Relaxed surfaces of F2N4Y6Br2Se7Mg6 (C2/m)

Miller indices refer to the conventional cell with roughly a = 6.8 Å, b = 11.7 Å, c = 13.6 Å, beta = 99.5°. A slab's termination, or an adsorbate's site, needn't be the most stable one. Unless it was free, the lattice is the bulk crystal's, which may come from another functional.

A (20-3) slab (8 Br, 8 F, 24 Mg, 16 N, 28 Se and 24 Y atoms), relaxed in r2SCAN:
108
Lattice="11.6486 0 0 5.8243 15.6503 0 0 0 26.1244" pbc="T T F"
F 5.824 12.635 7.836
N 9.796 12.707 8.139
N 13.501 12.708 8.138
Br 5.826 9.063 8.154
Se 9.705 9.151 8.27
Se 13.596 9.151 8.273
Y 11.649 11.591 8.284
Se 5.824 5.196 8.447
Mg 11.65 7.439 8.493
Se 9.781 5.311 8.644
Se 13.517 5.31 8.644
Br 5.822 1.328 8.745
Mg 3.657 7.276 8.741
Mg 7.994 7.278 8.741
Y 7.896 11.758 8.657
Y 15.401 11.759 8.657
Se 1.978 1.472 8.802
Se 9.668 1.472 8.801
Mg 11.648 3.312 8.956
Mg 3.767 3.491 8.961
Mg 7.882 3.492 8.962
Y 9.553 14.566 9.132
Y 13.744 14.566 9.132
Y 5.824 14.66 9.134
N 7.65 13.708 9.794
N 15.646 13.709 9.794
F 11.648 13.84 9.996
F 11.649 10.962 10.538
N 7.667 10.893 10.752
N 15.631 10.893 10.752
Mg 5.825 5.524 11.081
Y 5.824 9.777 11.131
Br 11.65 7.421 11.2
Se 3.925 7.366 11.289
Se 7.727 7.366 11.289
Mg 2.075 5.435 11.399
Mg 9.575 5.435 11.399
Y 9.601 10.003 11.437
Y 13.697 10.003 11.437
Mg 2.069 1.663 11.521
Mg 9.579 1.663 11.52
Se 3.962 3.541 11.581
Se 7.686 3.541 11.581
Se 11.648 3.526 11.567
Mg 5.823 1.576 11.902
Y 7.854 12.844 11.872
Y 15.443 12.845 11.873
Se 9.704 15.45 12.038
Br 5.823 15.515 12.007
Se 13.591 15.45 12.039
Y 11.649 12.999 12.075
N 9.786 11.948 12.56
N 13.511 11.948 12.56
F 5.824 11.953 12.77
F 5.825 9.173 13.355
N 9.786 9.177 13.564
N 13.511 9.177 13.564
Y 11.649 8.126 14.049
Br 5.826 5.611 14.118
Se 9.707 5.675 14.086
Se 13.593 5.676 14.086
Mg 11.649 3.899 14.223
Y 3.794 8.281 14.252
Y 7.854 8.281 14.252
Se 1.862 1.934 14.544
Se 9.786 1.934 14.543
Se 5.824 1.949 14.557
Mg 3.756 3.812 14.604
Mg 7.894 3.812 14.604
Mg 3.749 0.04 14.725
Mg 7.898 0.04 14.725
Y 9.6 11.122 14.688
Y 13.696 11.123 14.688
Se 7.724 13.76 14.836
Se 15.57 13.759 14.835
Br 11.647 13.704 14.924
Y 5.824 11.348 14.993
Mg 5.823 15.602 15.043
N 3.982 10.233 15.373
N 7.666 10.232 15.373
F 11.648 10.163 15.586
F 11.649 7.285 16.129
N 3.998 7.417 16.33
N 7.651 7.417 16.33
Y 5.824 6.466 16.991
Y 9.553 6.559 16.992
Y 13.745 6.56 16.992
Mg 2.057 1.984 17.163
Mg 9.591 1.983 17.163
Mg 5.825 2.163 17.168
Se 3.847 4.003 17.322
Se 7.805 4.003 17.323
Br 11.651 4.147 17.379
Mg 7.992 13.849 17.384
Mg 15.303 13.848 17.383
Se 3.955 0.165 17.481
Se 7.692 0.165 17.481
Y 3.752 9.367 17.467
Y 7.896 9.366 17.467
Mg 11.647 13.687 17.631
Se 11.648 0.28 17.678
Y 11.648 9.534 17.84
Se 9.701 11.974 17.852
Se 13.592 11.975 17.854
N 9.796 8.417 17.987
N 13.501 8.418 17.985
Br 5.822 12.063 17.97
F 5.824 8.49 18.289

A (132) slab (8 Br, 8 F, 24 Mg, 16 N, 28 Se and 24 Y atoms), relaxed in r2SCAN with the first 48 atoms held:
108
Lattice="11.6335 0 0 1.8632 15.5997 0 0 0 26.0863" pbc="T T F"
Br 1.884 2.363 11.232
Se 5.811 2.398 11.2
Se 9.703 2.386 11.221
Mg 7.746 0.571 11.262
Y 3.746 4.684 11.329
Y 11.573 4.989 11.298
Mg 4.017 0.441 11.485
Mg 11.483 0.443 11.481
Y 7.815 4.885 11.478
Se 3.754 14.182 11.532
Se 7.708 14.117 11.645
Se 11.548 14.149 11.588
Y 1.784 7.814 11.699
Mg 5.581 12.257 11.691
Mg 9.749 12.255 11.695
Y 5.852 8.015 11.847
Y 9.66 7.71 11.878
Br 7.715 10.336 11.945
Mg 1.853 12.128 11.914
Se 3.788 10.301 11.976
Se 11.529 10.313 11.955
F 3.917 6.947 12.523
N 7.619 6.881 12.49
N 11.581 6.808 12.616
N 3.839 4.209 13.47
N 7.801 4.136 13.596
F 11.503 4.07 13.563
Se 3.891 0.704 14.131
Br 7.705 0.681 14.142
Se 11.633 0.716 14.11
Y 9.568 3.002 14.239
Y 5.761 3.307 14.208
Mg 3.797 14.488 14.172
Y 2.003 3.203 14.388
Se 9.576 12.5 14.442
Mg 7.534 14.361 14.391
Mg 11.702 14.359 14.395
Se 5.736 12.467 14.498
Y 7.606 6.132 14.609
Mg 3.937 10.573 14.605
Mg 11.403 10.575 14.601
Se 1.896 12.435 14.555
Y 3.848 6.028 14.788
Y 11.674 6.333 14.757
Mg 7.675 10.446 14.824
Se 5.718 8.631 14.865
Se 9.609 8.619 14.886
Br 1.903 8.654 14.855
N 7.775 7.537 7.918
N 3.818 7.586 7.885
F 11.344 7.705 7.916
Br 7.737 3.997 8.127
Se 11.601 4.065 8.094
Se 3.926 4.061 8.256
Y 9.525 6.382 8.416
Y 5.723 6.705 8.418
Se 7.699 0.313 8.544
Mg 1.957 2.397 8.466
Y 2.002 6.601 8.536
Se 11.637 0.126 8.635
Br 1.824 11.954 8.599
Se 3.846 0.28 8.668
Mg 5.652 2.191 8.67
Mg 9.88 2.181 8.667
Y 7.57 9.402 8.87
Se 5.691 12.036 8.892
Se 9.658 12.032 8.919
Mg 3.95 14.036 8.927
Mg 11.376 14.08 8.942
Y 3.837 9.394 8.998
Mg 7.656 13.87 8.992
Y 11.662 9.655 9.113
N 1.741 8.626 9.639
N 5.794 8.555 9.768
F 9.665 8.753 9.779
N 9.653 5.903 10.552
N 1.971 5.831 10.681
F 5.683 5.772 10.679
N 1.816 5.186 15.406
F 9.737 5.245 15.408
N 5.767 5.114 15.534
F 5.755 2.263 16.308
N 9.626 2.461 16.318
N 2.046 2.391 16.447
Y 3.758 1.361 16.973
Y 11.584 1.623 17.088
Mg 5.908 12.536 17.144
Mg 9.627 12.747 17.094
Y 7.85 1.615 17.216
Mg 1.7 12.58 17.159
Se 7.626 14.584 17.167
Se 11.593 14.58 17.195
Mg 5.54 8.835 17.419
Mg 9.768 8.826 17.416
Se 11.575 10.737 17.419
Se 7.721 10.703 17.543
Se 3.783 10.891 17.451
Br 3.826 14.663 17.487
Y 1.785 4.416 17.55
Mg 1.83 8.62 17.62
Y 9.697 4.312 17.669
Y 5.895 4.634 17.67
Se 11.494 6.956 17.83
Se 3.819 6.951 17.992
Br 7.684 7.019 17.96
F 4.077 3.312 18.17
N 11.602 3.43 18.201
N 7.645 3.479 18.168

A (023) slab (6 Br, 6 F, 18 Mg, 12 N, 21 Se and 18 Y atoms), relaxed in r2SCAN:
81
Lattice="6.7137 0 0 -1.1928 22.0844 0 0 0 25.5587" pbc="T T F"
Y 4.437 16.257 7.576
Se 3.434 8.161 7.788
Br -0.186 20.82 7.924
N 2.377 16.346 7.951
Se 5.563 3.437 8.059
Mg 4.398 5.89 8.325
F 0.859 13.559 8.314
Mg 6.458 1.089 8.613
Y 1.038 17.786 8.803
N 5.476 17.602 8.96
Se 0.022 10.075 9.06
Y 5.717 12.797 9.056
N 4.622 14.669 9.059
Mg 1.379 7.802 9.246
Se 3.138 22.063 9.296
Mg 3.497 2.516 9.408
Se 2.361 4.887 9.404
Y 2.271 14.781 9.55
Y 4.592 19.514 9.748
Mg 4.602 8.925 9.99
Br 3.324 11.595 10.188
F 2.353 19.104 10.162
Mg 0.155 4.095 10.381
Se 5.825 6.54 10.404
N 1.051 16.47 10.546
Se 1.194 1.632 10.614
Y 5.589 16.031 10.68
Y 1.077 20.936 11.211
N 5.545 20.479 11.408
Mg 0.953 10.598 11.464
Se 0.016 13.212 11.55
Mg 3.216 5.72 11.74
Se 2.332 8.193 11.702
F 4.359 17.873 11.664
Br 4.669 3.098 11.841
Y 2.125 17.462 12.197
Y 5.593 0.144 12.277
Se 3.402 14.749 12.5
Mg 4.492 12.23 12.743
N 3.367 0.044 12.752
Mg 0.058 7.158 12.815
Se 5.632 9.694 12.779
N 1.183 19.345 12.807
Se 1.148 4.64 13.059
Y 5.671 19.244 13.281
Y 2.425 1.927 13.362
Br -0.12 16.291 13.718
Mg 1.333 13.668 13.818
F 0.19 1.516 13.895
Se 2.218 11.196 13.856
Se 4.534 6.176 14.009
Mg 3.597 8.79 14.095
N 4.526 20.994 14.151
Y 2.28 20.536 14.348
Y 5.675 3.358 14.879
Se 3.356 17.756 14.945
N 3.498 2.919 15.013
Se 5.438 12.849 15.155
Mg 4.394 15.294 15.178
F 2.197 0.284 15.397
Br 1.225 7.793 15.37
Mg -0.053 10.463 15.569
Y 5.479 21.958 15.811
Y 2.279 4.607 16.009
Se 2.189 14.501 16.155
Mg 1.052 16.872 16.15
Mg 3.17 11.587 16.312
Se 0.219 19.409 16.263
N -0.072 4.719 16.5
Y 5.546 6.591 16.503
Se 4.528 9.314 16.499
N 5.787 1.786 16.599
Y 3.512 1.602 16.756
Mg 4.805 18.299 16.946
F 3.69 5.83 17.245
Mg 0.152 13.498 17.233
Se 5.701 15.951 17.499
N 2.173 3.042 17.607
Br 3.543 20.652 17.635
Se 1.116 11.228 17.771
Y 0.113 3.131 17.982
